Relaxed structures: P-3m1 SrMg2Bi2(0001) on F-43m VFeSb(110)

5 cells of SrMg2Bi2(0001) on 4 of VFeSb(110), with [1-100] along [1-10]; the film is strained by −2.3% and −4.3% in the plane and +2.3% along its normal. The learned potential PET-MAD placed the film on the substrate, for up to three pairs of terminations. DFT then relaxed up to 6 Å on each side of the interface, with the rest of the substrate held and the rest of the film rigid, and the same atoms of each slab alone.

The interface (30 Bi, 44 Fe, 30 Mg, 44 Sb, 15 Sr and 44 V atoms), relaxed in r2SCAN+rVV10:
207
Lattice="-8.1151 0 0 -4.0576 -11.4766 0 0 0 60.48" pbc="T T F"
Sb -8.116 -8.797 7.845
Sb -4.058 -8.797 7.845
Sb -8.116 -3.059 7.845
Sb -4.058 -3.059 7.845
Fe -10.144 -7.272 8.271
Fe -6.086 -7.272 8.271
V -8.117 -5.889 8.269
V -4.059 -5.889 8.269
Fe -6.086 -1.534 8.271
Fe -2.029 -1.534 8.271
V -8.117 -0.15 8.269
V -4.059 -0.15 8.269
Fe -8.117 -10.125 10.05
Fe -4.059 -10.125 10.05
V -10.144 -8.628 9.97
V -6.086 -8.628 9.97
Fe -8.117 -4.387 10.05
Fe -4.059 -4.387 10.05
V -6.086 -2.889 9.97
V -2.029 -2.889 9.97
Sb -10.146 -5.764 10.182
Sb -6.088 -5.764 10.182
Sb -6.088 -0.026 10.182
Sb -2.03 -0.026 10.182
Sb -8.117 -8.651 12.07
Sb -4.059 -8.651 12.07
Sb -8.117 -2.912 12.07
Sb -4.059 -2.912 12.07
Fe -10.146 -7.209 12.184
Fe -6.089 -7.209 12.184
V -8.114 -5.78 12.166
V -4.057 -5.78 12.166
Fe -6.089 -1.47 12.184
Fe -2.031 -1.47 12.184
V -8.114 -0.042 12.166
V -4.057 -0.042 12.166
Fe -8.115 -10.042 14.146
Fe -4.058 -10.042 14.146
V -10.144 -8.607 14.146
V -6.086 -8.607 14.146
Sb -6.086 -5.738 14.146
Sb -2.029 -5.738 14.146
Fe -8.115 -4.304 14.146
Fe -4.058 -4.304 14.146
V -6.086 -2.869 14.146
V -2.029 -2.869 14.146
Sb -6.086 0 14.146
Sb -2.029 0 14.146
Sb -8.115 -8.607 16.175
Sb -4.058 -8.607 16.175
Fe -10.144 -7.173 16.175
Fe -6.086 -7.173 16.175
V -8.115 -5.738 16.175
V -4.058 -5.738 16.175
Sb -8.115 -2.869 16.175
Sb -4.058 -2.869 16.175
Fe -6.086 -1.435 16.175
Fe -2.029 -1.435 16.175
V -4.058 0 16.175
V 0 0 16.175
Fe -8.115 -10.042 18.204
Fe -4.058 -10.042 18.204
V -10.144 -8.607 18.204
V -6.086 -8.607 18.204
Sb -6.086 -5.738 18.204
Sb -2.029 -5.738 18.204
Fe -8.115 -4.304 18.204
Fe -4.058 -4.304 18.204
V -6.086 -2.869 18.204
V -2.029 -2.869 18.204
Sb -6.086 0 18.204
Sb -2.029 0 18.204
Sb -8.115 -8.607 20.233
Sb -4.058 -8.607 20.233
Fe -10.144 -7.173 20.233
Fe -6.086 -7.173 20.233
V -8.115 -5.738 20.233
V -4.058 -5.738 20.233
Sb -8.115 -2.869 20.233
Sb -4.058 -2.869 20.233
Fe -6.086 -1.435 20.233
Fe -2.029 -1.435 20.233
V -4.058 0 20.233
V 0 0 20.233
Fe -8.115 -10.042 22.261
Fe -4.058 -10.042 22.261
V -10.144 -8.607 22.261
V -6.086 -8.607 22.261
Sb -6.086 -5.738 22.261
Sb -2.029 -5.738 22.261
Fe -8.115 -4.304 22.261
Fe -4.058 -4.304 22.261
V -6.086 -2.869 22.261
V -2.029 -2.869 22.261
Sb -6.086 0 22.261
Sb -2.029 0 22.261
V -8.095 -11.473 24.277
Sb -8.122 -8.587 24.276
Sb -4.052 -8.619 24.305
Fe -10.162 -7.152 24.315
Fe -6.073 -7.171 24.259
V -4.049 -5.75 24.276
V -8.153 -5.731 24.284
Sb -8.118 -2.865 24.282
Sb -4.051 -2.879 24.307
Fe -6.084 -1.453 24.282
Fe -2.027 -1.435 24.302
V -0.01 -0.011 24.281
Sb -6.106 -5.657 26.221
Sb -10.118 -11.463 26.261
Fe -4.035 -10.1 26.317
Fe -8.117 -10.049 26.267
V -6.103 -8.6 26.291
Fe -8.176 -4.32 26.273
V -6.09 -2.821 26.335
Sb -2.032 -0.01 26.339
V -10.126 -8.612 26.369
Sb -2.08 -5.756 26.391
Fe -4.066 -4.259 26.4
V -2.02 -2.894 26.358
Fe -6.091 -7.163 28.094
V -8.056 -0.014 28.242
V -8.094 -5.874 28.296
Sb -8.082 -2.963 28.335
Fe -6.08 -1.319 28.321
V -4.075 -0.009 28.284
Sb -8.075 -8.724 28.399
Sb -4.113 -8.687 28.377
V -4.212 -5.858 28.357
Sb -4.087 -2.803 28.403
Fe -10.135 -7.108 28.485
Fe -1.998 -1.323 28.49
Mg -2.043 -4.301 30.019
Mg -6.237 -10.728 30.217
Mg -6.286 -6.963 30.581
Mg -10.691 -9.01 30.654
Mg -6.609 -2.49 30.675
Bi -5.252 -0.018 30.884
Bi -9.118 -6.644 31.199
Bi -4.781 -4.615 31.198
Bi -1.272 -1.869 31.359
Bi -5.107 -8.997 32.089
Sr -7.859 -4.446 33.433
Sr -3.815 -2.153 33.445
Sr -11.826 -11.411 33.529
Sr -7.926 -9.05 33.507
Sr -3.667 -6.667 33.593
Bi -6.462 -11.327 35.565
Bi -10.52 -9.032 35.565
Bi -6.462 -6.736 35.565
Bi -2.404 -4.441 35.565
Bi -6.462 -2.146 35.565
Mg -9.151 -11.326 36.584
Mg -5.094 -9.031 36.584
Mg -9.151 -6.736 36.584
Mg -5.094 -4.441 36.584
Mg -1.036 -2.145 36.584
Mg -6.477 -11.327 38.537
Mg -10.534 -9.032 38.537
Mg -6.477 -6.737 38.537
Mg -2.419 -4.441 38.537
Mg -6.477 -2.146 38.537
Bi -9.166 -11.327 39.556
Bi -5.109 -9.032 39.556
Bi -9.166 -6.736 39.556
Bi -5.109 -4.441 39.556
Bi -1.051 -2.146 39.556
Sr -11.871 -11.327 41.621
Sr -7.814 -9.032 41.621
Sr -3.756 -6.737 41.621
Sr -7.814 -4.441 41.621
Sr -3.756 -2.146 41.621
Bi -6.462 -11.327 43.685
Bi -10.52 -9.032 43.685
Bi -6.462 -6.736 43.685
Bi -2.404 -4.441 43.685
Bi -6.462 -2.146 43.685
Mg -9.151 -11.326 44.705
Mg -5.094 -9.031 44.705
Mg -9.151 -6.736 44.705
Mg -5.094 -4.441 44.705
Mg -1.036 -2.145 44.705
Mg -6.477 -11.327 46.658
Mg -10.534 -9.032 46.658
Mg -6.477 -6.737 46.658
Mg -2.419 -4.441 46.658
Mg -6.477 -2.146 46.658
Bi -9.166 -11.327 47.677
Bi -5.109 -9.032 47.677
Bi -9.166 -6.736 47.677
Bi -5.109 -4.441 47.677
Bi -1.051 -2.146 47.677
Sr -11.855 -11.329 49.758
Sr -7.797 -9.034 49.758
Sr -3.74 -6.738 49.758
Sr -7.797 -4.443 49.758
Sr -3.74 -2.148 49.758
Bi -6.444 -11.332 51.929
Bi -10.501 -9.037 51.929
Bi -6.444 -6.741 51.929
Bi -2.386 -4.446 51.929
Bi -6.444 -2.151 51.929
Mg -9.131 -11.329 52.636
Mg -5.073 -9.034 52.636
Mg -9.131 -6.739 52.636
Mg -5.073 -4.443 52.636
Mg -1.016 -2.148 52.636

The strained slab of P-3m1 SrMg2Bi2(0001) alone (30 Bi, 30 Mg and 15 Sr atoms), relaxed in r2SCAN+rVV10:
75
Lattice="-8.1151 0 0 -4.0576 -11.4766 0 0 0 35.84" pbc="T T F"
Mg -6.519 -11.369 6.905
Mg -10.578 -9.075 6.905
Mg -6.523 -6.778 6.904
Mg -2.465 -4.482 6.904
Mg -6.523 -2.188 6.902
Bi -9.203 -11.371 7.612
Bi -5.146 -9.073 7.623
Bi -9.204 -6.777 7.618
Bi -5.147 -4.484 7.614
Bi -1.089 -2.188 7.617
Sr -11.899 -11.374 9.791
Sr -7.846 -9.079 9.793
Sr -3.789 -6.782 9.79
Sr -7.845 -4.488 9.792
Sr -3.787 -2.19 9.789
Bi -6.477 -11.373 11.867
Bi -10.534 -9.078 11.867
Bi -6.477 -6.782 11.867
Bi -2.419 -4.487 11.867
Bi -6.477 -2.192 11.867
Mg -9.166 -11.372 12.886
Mg -5.108 -9.077 12.886
Mg -9.166 -6.782 12.886
Mg -5.108 -4.486 12.886
Mg -1.051 -2.191 12.886
Mg -6.491 -11.373 14.84
Mg -10.549 -9.078 14.84
Mg -6.491 -6.783 14.84
Mg -2.434 -4.487 14.84
Mg -6.491 -2.192 14.84
Bi -9.181 -11.373 15.859
Bi -5.123 -9.078 15.859
Bi -9.181 -6.782 15.859
Bi -5.123 -4.487 15.859
Bi -1.066 -2.192 15.859
Sr -11.886 -11.373 17.924
Sr -7.828 -9.078 17.924
Sr -3.771 -6.783 17.924
Sr -7.828 -4.487 17.924
Sr -3.771 -2.192 17.924
Bi -6.477 -11.373 19.988
Bi -10.534 -9.078 19.988
Bi -6.477 -6.782 19.988
Bi -2.419 -4.487 19.988
Bi -6.477 -2.192 19.988
Mg -9.166 -11.372 21.007
Mg -5.108 -9.077 21.007
Mg -9.166 -6.782 21.007
Mg -5.108 -4.486 21.007
Mg -1.051 -2.191 21.007
Mg -6.491 -11.373 22.96
Mg -10.549 -9.078 22.96
Mg -6.491 -6.783 22.96
Mg -2.434 -4.487 22.96
Mg -6.491 -2.192 22.96
Bi -9.181 -11.373 23.979
Bi -5.123 -9.078 23.979
Bi -9.181 -6.782 23.979
Bi -5.123 -4.487 23.979
Bi -1.066 -2.192 23.979
Sr -11.869 -11.375 26.06
Sr -7.812 -9.08 26.06
Sr -3.754 -6.784 26.06
Sr -7.812 -4.489 26.06
Sr -3.754 -2.194 26.06
Bi -6.458 -11.378 28.231
Bi -10.516 -9.082 28.231
Bi -6.458 -6.787 28.231
Bi -2.401 -4.492 28.231
Bi -6.458 -2.197 28.231
Mg -9.145 -11.375 28.938
Mg -5.088 -9.08 28.938
Mg -9.145 -6.784 28.938
Mg -5.088 -4.489 28.938
Mg -1.03 -2.194 28.938
